Relaxed structures from a DFT study of SiH adsorbed on Ru/Si-terminated CsCl-type RuSi(110)

They can include metastable forms and reference structures, such as a clean host or a free molecule. Learned potentials proposed many of the starting structures, and made any amorphous part.

A slab (HRu32Si33), relaxed in rev-vdW-DF2 with the first 32 atoms held:
66
Lattice="10.1525 0 0 -3.3842 9.5719 0 0 0 22.5" pbc="T T F"
Ru 0.846 1.196 6
Si 3.384 1.196 6
Ru 5.922 1.196 6
Si 8.46 1.196 6
Si 0 3.59 6
Ru 2.538 3.59 6
Si 5.076 3.59 6
Ru 7.614 3.59 6
Ru -0.846 5.982 6
Si 1.692 5.982 6
Ru 4.23 5.982 6
Si 6.768 5.982 6
Si -1.692 8.375 6
Ru 0.846 8.375 6
Si 3.384 8.375 6
Ru 5.922 8.375 6
Si 0 0 8.072
Ru 2.538 0 8.072
Si 5.076 0 8.072
Ru 7.614 0 8.072
Ru -0.846 2.393 8.072
Si 1.692 2.393 8.072
Ru 4.23 2.393 8.072
Si 6.768 2.393 8.072
Si -1.692 4.786 8.072
Ru 0.846 4.786 8.072
Si 3.384 4.786 8.072
Ru 5.922 4.786 8.072
Ru -2.538 7.179 8.072
Si 0 7.179 8.072
Ru 2.538 7.179 8.072
Si 5.076 7.179 8.072
Ru 0.852 1.19 10.085
Si 3.355 1.162 10.142
Ru 5.897 1.218 10.137
Ru 2.547 3.58 10.106
Ru 7.586 3.606 10.137
Ru -0.844 5.979 10.087
Ru 4.242 5.977 10.106
Si 6.791 6.022 10.142
Ru 0.85 8.374 10.087
Ru 5.93 8.372 10.085
Si 8.475 1.186 10.171
Si 0.004 3.589 10.183
Si 5.064 3.599 10.212
Si 1.687 5.986 10.178
Si -1.688 8.373 10.183
Si 3.386 8.371 10.183
Ru -0.804 2.374 12.12
Ru 0.829 4.796 12.128
Ru -2.532 7.166 12.121
Ru 2.523 7.192 12.128
Ru 4.262 9.538 12.12
Ru -0.831 9.57 12.121
Si 6.883 2.311 12.225
Ru 4.198 2.421 12.198
Si 3.324 4.829 12.227
Ru 5.885 4.807 12.198
Si 5.09 0.014 12.277
Si 1.709 2.405 12.311
Si 8.452 4.768 12.277
Si 0.002 7.178 12.276
Si 5.07 7.159 12.311
Si -3.371 9.563 12.271
Si 5.387 3.37 13.964
H 5.691 3.155 15.422

A slab (HRu32Si33), relaxed in rev-vdW-DF2 with the first 32 atoms held:
66
Lattice="10.1525 0 0 -3.3842 9.5719 0 0 0 22.5" pbc="T T F"
Ru 0.846 1.196 6
Si 3.384 1.196 6
Ru 5.922 1.196 6
Si 8.46 1.196 6
Si 0 3.59 6
Ru 2.538 3.59 6
Si 5.076 3.59 6
Ru 7.614 3.59 6
Ru -0.846 5.982 6
Si 1.692 5.982 6
Ru 4.23 5.982 6
Si 6.768 5.982 6
Si -1.692 8.375 6
Ru 0.846 8.375 6
Si 3.384 8.375 6
Ru 5.922 8.375 6
Si 0 0 8.072
Ru 2.538 0 8.072
Si 5.076 0 8.072
Ru 7.614 0 8.072
Ru -0.846 2.393 8.072
Si 1.692 2.393 8.072
Ru 4.23 2.393 8.072
Si 6.768 2.393 8.072
Si -1.692 4.786 8.072
Ru 0.846 4.786 8.072
Si 3.384 4.786 8.072
Ru 5.922 4.786 8.072
Ru -2.538 7.179 8.072
Si 0 7.179 8.072
Ru 2.538 7.179 8.072
Si 5.076 7.179 8.072
Ru 0.838 1.2 10.085
Ru 5.919 1.197 10.087
Si -0.023 3.55 10.143
Ru 2.526 3.595 10.106
Ru 7.612 3.592 10.087
Ru -0.818 5.966 10.137
Ru 4.221 5.992 10.106
Ru 0.871 8.354 10.137
Si 3.413 8.41 10.142
Ru 5.916 8.382 10.085
Si 3.383 1.2 10.183
Si 8.457 1.199 10.183
Si 5.082 3.586 10.178
Si 1.705 5.973 10.213
Si 6.764 5.983 10.183
Si -1.707 8.386 10.171
Ru 2.506 0.033 12.12
Ru 7.6 0.002 12.121
Ru 4.246 2.38 12.127
Ru 9.301 2.406 12.12
Ru 5.94 4.776 12.127
Ru 7.572 7.198 12.12
Si 3.445 4.744 12.227
Ru 0.883 4.765 12.199
Ru 2.57 7.151 12.198
Si -0.115 7.26 12.223
Si 10.139 0.01 12.271
Si 1.699 2.413 12.31
Si 6.767 2.394 12.276
Si -1.683 4.804 12.278
Si 5.06 7.166 12.31
Si 1.679 9.558 12.277
Si 1.383 6.202 13.964
H 1.076 6.42 15.421

A slab (HRu32Si33), relaxed in rev-vdW-DF2 with the first 32 atoms held:
66
Lattice="10.1525 0 0 -3.3842 9.5719 0 0 0 22.5" pbc="T T F"
Ru 0.846 1.196 6
Si 3.384 1.196 6
Ru 5.922 1.196 6
Si 8.46 1.196 6
Si 0 3.59 6
Ru 2.538 3.59 6
Si 5.076 3.59 6
Ru 7.614 3.59 6
Ru -0.846 5.982 6
Si 1.692 5.982 6
Ru 4.23 5.982 6
Si 6.768 5.982 6
Si -1.692 8.375 6
Ru 0.846 8.375 6
Si 3.384 8.375 6
Ru 5.922 8.375 6
Si 0 0 8.072
Ru 2.538 0 8.072
Si 5.076 0 8.072
Ru 7.614 0 8.072
Ru -0.846 2.393 8.072
Si 1.692 2.393 8.072
Ru 4.23 2.393 8.072
Si 6.768 2.393 8.072
Si -1.692 4.786 8.072
Ru 0.846 4.786 8.072
Si 3.384 4.786 8.072
Ru 5.922 4.786 8.072
Ru -2.538 7.179 8.072
Si 0 7.179 8.072
Ru 2.538 7.179 8.072
Si 5.076 7.179 8.072
Ru 0.855 1.21 10.082
Ru 5.944 1.181 10.116
Ru 2.538 3.59 10.094
Ru 7.614 3.59 10.092
Ru -0.868 5.998 10.116
Ru 4.221 5.969 10.082
Ru 0.846 8.375 10.092
Ru 5.923 8.375 10.114
Si 3.394 1.2 10.178
Si 8.456 1.202 10.194
Si 0 3.6 10.178
Si 5.077 3.579 10.178
Si 1.682 5.979 10.178
Si 6.773 5.977 10.194
Si -1.685 8.373 10.194
Si 3.377 8.378 10.194
Ru 2.568 0.017 12.124
Ru -0.84 2.426 12.124
Ru 4.237 2.388 12.126
Ru 0.838 4.791 12.126
Ru 5.916 4.752 12.124
Ru 2.509 7.162 12.124
Si 0.114 0.161 12.167
Si 4.963 7.018 12.167
Ru 7.563 7.215 12.188
Ru 4.282 9.535 12.187
Si 5.126 0.007 12.277
Si 6.778 2.343 12.277
Si 1.726 2.441 12.306
Si 3.35 4.738 12.306
Si -1.702 4.835 12.277
Si -0.05 7.171 12.277
Si 5.923 8.375 13.806
H 5.921 8.375 15.304

A slab (HRu32Si33), relaxed in rev-vdW-DF2 with the first 32 atoms held:
66
Lattice="10.1525 0 0 -3.3842 9.5719 0 0 0 22.5" pbc="T T F"
Ru 0.846 1.196 6
Si 3.384 1.196 6
Ru 5.922 1.196 6
Si 8.46 1.196 6
Si 0 3.59 6
Ru 2.538 3.59 6
Si 5.076 3.59 6
Ru 7.614 3.59 6
Ru -0.846 5.982 6
Si 1.692 5.982 6
Ru 4.23 5.982 6
Si 6.768 5.982 6
Si -1.692 8.375 6
Ru 0.846 8.375 6
Si 3.384 8.375 6
Ru 5.922 8.375 6
Si 0 0 8.072
Ru 2.538 0 8.072
Si 5.076 0 8.072
Ru 7.614 0 8.072
Ru -0.846 2.393 8.072
Si 1.692 2.393 8.072
Ru 4.23 2.393 8.072
Si 6.768 2.393 8.072
Si -1.692 4.786 8.072
Ru 0.846 4.786 8.072
Si 3.384 4.786 8.072
Ru 5.922 4.786 8.072
Ru -2.538 7.179 8.072
Si 0 7.179 8.072
Ru 2.538 7.179 8.072
Si 5.076 7.179 8.072
Ru 0.855 1.19 10.084
Ru 5.879 1.231 10.146
Ru 2.563 3.568 10.114
Ru 7.585 3.602 10.144
Ru -0.842 5.976 10.082
Ru 4.232 5.98 10.103
Si 6.784 6.016 10.13
Ru 0.853 8.375 10.086
Ru 5.925 8.375 10.079
Si 3.362 1.174 10.166
Si 8.476 1.187 10.175
Si 0.004 3.588 10.183
Si 5.071 3.611 10.216
Si 1.688 5.984 10.18
Si -1.69 8.37 10.179
Si 3.385 8.372 10.183
Ru -0.795 2.369 12.123
Ru 0.831 4.789 12.123
Ru 7.6 7.145 12.109
Ru 2.523 7.189 12.13
Ru 4.256 9.539 12.115
Ru -0.839 9.55 12.118
Si 5.088 0.003 12.246
Si 6.886 2.316 12.235
Ru 4.182 2.416 12.248
Si 3.337 4.83 12.239
Ru 5.893 4.814 12.196
Si 1.7 2.397 12.277
Si 8.465 4.769 12.292
Si -0.014 7.159 12.267
Si 5.066 7.165 12.32
Si 6.774 9.548 12.263
H 4.247 2.33 13.963
Si 5.639 3.425 14.126
